Relaxed structures: R-3m RbHoO2(10-14) on Pnma SrGd2O4(101)

2 cells of RbHoO2(10-14) on 1 of SrGd2O4(101), with [1-210] along [010]; the film is strained by +2.9% and +0.1% in the plane and −0.8% along its normal. The learned potential PET-MAD placed the film on the substrate, for up to three pairs of terminations. DFT then relaxed up to 6 Å on each side of the interface, with the rest of the substrate held and the rest of the film rigid, and the same atoms of each slab alone.

The interface (24 Gd, 16 Ho, 80 O, 16 Rb and 12 Sr atoms), relaxed in r2SCAN+rVV10:
148
Lattice="3.4505 0 0 0 15.6403 0 0 0 56" pbc="T T F"
O 2.592 14.824 6.595
O 2.609 2.8 6.843
Gd 0.866 13.434 7.047
Sr 0.877 1.096 7.112
O 2.588 12.052 7.77
Gd 2.582 4.136 8.34
O 2.59 6.404 8.63
O 0.863 14.087 9.078
Gd 0.864 7.719 9.15
O 2.585 1.333 9.456
Sr 0.859 11.394 9.479
O 2.589 9.203 9.603
O 0.858 4.075 9.705
Gd 2.588 14.736 10.199
Gd 0.861 2.029 10.803
Sr 2.588 5.336 11.332
O 0.862 7.333 11.289
O 2.588 12.76 11.354
O 0.862 15.581 11.643
Gd 2.588 8.962 11.899
O 2.587 2.683 12.068
O 0.863 10.258 12.196
Gd 0.863 12.446 12.805
O 0.863 4.846 13.126
Sr 2.588 0.274 13.521
O 2.588 8.139 14.028
Gd 2.588 3.555 14.08
O 2.588 11.73 14.242
O 0.863 14.123 14.349
Gd 0.863 6.657 14.51
O 0.863 2.074 14.563
Sr 0.863 9.939 15.07
O 2.588 5.367 15.464
Gd 2.588 13.407 15.786
O 2.588 15.595 16.395
O 0.863 7.637 16.559
Gd 0.863 1.323 16.707
O 2.588 10.372 17.003
O 2.588 2.883 17.281
O 0.863 13.19 17.328
Sr 0.863 4.862 17.372
Gd 2.588 8.182 17.852
Gd 0.863 11.208 18.44
Sr 2.588 14.528 18.921
O 0.863 0.866 19.012
O 2.588 6.2 18.964
O 0.863 9.018 19.29
Gd 2.588 2.427 19.585
O 2.588 11.753 19.733
O 0.863 3.795 19.898
Gd 0.863 5.982 20.507
O 0.863 14.023 20.828
Sr 2.588 9.45 21.222
O 2.588 1.675 21.73
Gd 2.588 12.732 21.782
O 2.588 5.267 21.944
O 0.863 7.66 22.05
Gd 0.863 0.194 22.212
O 0.863 11.251 22.264
Sr 0.863 3.476 22.772
O 2.588 14.544 23.166
Gd 2.588 6.944 23.487
O 2.584 9.182 24.105
O 0.864 1.127 24.234
Gd 0.859 10.481 24.395
O 2.59 3.874 24.656
O 0.863 6.802 24.988
Sr 0.864 14.169 25.128
O 2.584 12.04 25.175
Gd 2.589 1.644 25.543
Gd 0.865 4.705 26.109
O 2.589 15.199 26.502
Sr 2.565 8.014 26.724
O 0.857 10.094 26.775
O 0.865 2.527 26.871
O 2.591 5.672 27.064
Gd 2.583 11.52 27.249
O 0.86 12.87 28.121
Gd 2.598 14.645 28.647
Sr 2.597 2.471 28.82
O 0.879 7.477 29.022
O 0.87 0.385 29.166
O 0.872 4.323 29.231
Gd 2.606 5.913 29.258
O 2.597 14.383 31
Rb 0.872 11.828 31.077
Ho 0.877 8.105 31.317
Ho 0.872 0.204 31.428
O 2.602 6.596 31.398
O 2.599 1.713 31.619
O 2.601 9.589 31.578
Rb 0.904 4.059 31.784
O 0.875 8.188 33.641
O 0.871 0.256 33.686
Rb 2.596 13.449 33.843
Ho 2.599 9.666 33.879
Ho 2.598 1.748 33.979
Rb 2.608 5.887 33.97
O 0.873 11.173 34.141
O 0.869 3.217 34.232
O 2.596 1.881 36.207
O 2.596 9.701 36.207
Ho 0.87 3.418 36.445
Rb 0.87 7.331 36.447
Ho 0.87 11.239 36.445
Rb 0.87 15.151 36.447
O 2.595 4.956 36.686
O 2.595 12.776 36.686
O 0.871 3.489 38.728
O 0.871 11.309 38.728
Rb 2.595 1.118 38.968
Ho 2.595 5.026 38.966
Rb 2.595 8.938 38.968
Ho 2.595 12.846 38.966
O 0.869 6.564 39.207
O 0.869 14.384 39.207
O 2.596 5.096 41.249
O 2.596 12.916 41.249
Rb 0.87 2.726 41.489
Ho 0.87 6.634 41.487
Rb 0.87 10.546 41.489
Ho 0.87 14.454 41.487
O 2.595 0.351 41.728
O 2.595 8.171 41.728
O 0.871 6.704 43.77
O 0.871 14.524 43.77
Ho 2.595 0.421 44.008
Rb 2.595 4.333 44.01
Ho 2.595 8.241 44.008
Rb 2.595 12.153 44.01
O 0.869 1.959 44.249
O 0.869 9.779 44.249
O 2.595 0.53 46.322
O 2.595 8.35 46.322
Ho 0.869 2.018 46.576
Rb 0.872 6.043 46.569
Ho 0.869 9.838 46.576
Rb 0.872 13.863 46.569
O 2.593 3.57 46.759
O 2.593 11.391 46.759
O 0.869 2.207 48.849
O 0.869 10.027 48.849
Ho 2.592 3.79 48.937
Ho 2.592 11.61 48.937
O 0.868 5.192 49.177
O 0.868 13.012 49.177
Rb 2.603 7.673 49.427
Rb 2.603 15.493 49.427

The strained slab of R-3m RbHoO2(10-14) alone (16 Ho, 32 O and 16 Rb atoms), relaxed in r2SCAN+rVV10:
64
Lattice="3.4505 0 0 0 15.6403 0 0 0 32" pbc="T T F"
Rb 0.881 3.986 6.901
Rb 0.881 11.806 6.901
O 2.605 6.511 7.121
O 2.604 14.332 7.121
Ho 0.879 0.075 7.36
O 2.604 1.637 7.434
Ho 0.879 7.895 7.36
O 2.605 9.458 7.434
O 0.879 0.288 9.501
O 0.879 8.108 9.501
Ho 2.604 1.83 9.691
Rb 2.605 5.631 9.704
Ho 2.605 9.65 9.691
Rb 2.608 13.452 9.705
O 0.879 3.304 9.923
O 0.879 11.125 9.923
O 2.605 1.881 11.978
O 2.605 9.701 11.978
Ho 0.879 3.418 12.216
Rb 0.879 7.331 12.219
Ho 0.879 11.238 12.216
Rb 0.879 15.151 12.219
O 2.603 4.956 12.458
O 2.603 12.776 12.458
O 0.88 3.489 14.499
O 0.88 11.309 14.499
Rb 2.604 1.118 14.74
Ho 2.604 5.026 14.738
Rb 2.604 8.938 14.74
Ho 2.604 12.846 14.738
O 0.878 6.563 14.979
O 0.878 14.383 14.979
O 2.605 5.096 17.02
O 2.605 12.916 17.02
Rb 0.879 2.725 17.261
Ho 0.879 6.633 17.259
Rb 0.879 10.546 17.261
Ho 0.879 14.454 17.259
O 2.603 0.351 17.5
O 2.603 8.171 17.5
O 0.88 6.704 19.541
O 0.88 14.524 19.541
Ho 2.604 0.421 19.78
Rb 2.604 4.333 19.782
Ho 2.604 8.241 19.78
Rb 2.604 12.153 19.782
O 0.878 1.958 20.021
O 0.878 9.778 20.021
O 2.604 0.53 22.094
O 2.604 8.35 22.094
Ho 0.878 2.018 22.347
Rb 0.881 6.042 22.34
Ho 0.878 9.838 22.347
Rb 0.881 13.862 22.34
O 2.602 3.57 22.531
O 2.602 11.39 22.531
O 0.878 2.207 24.62
O 0.878 10.027 24.62
Ho 2.601 3.789 24.709
Ho 2.601 11.61 24.709
O 0.877 5.191 24.948
O 0.877 13.011 24.948
Rb 2.611 7.673 25.198
Rb 2.611 15.493 25.198
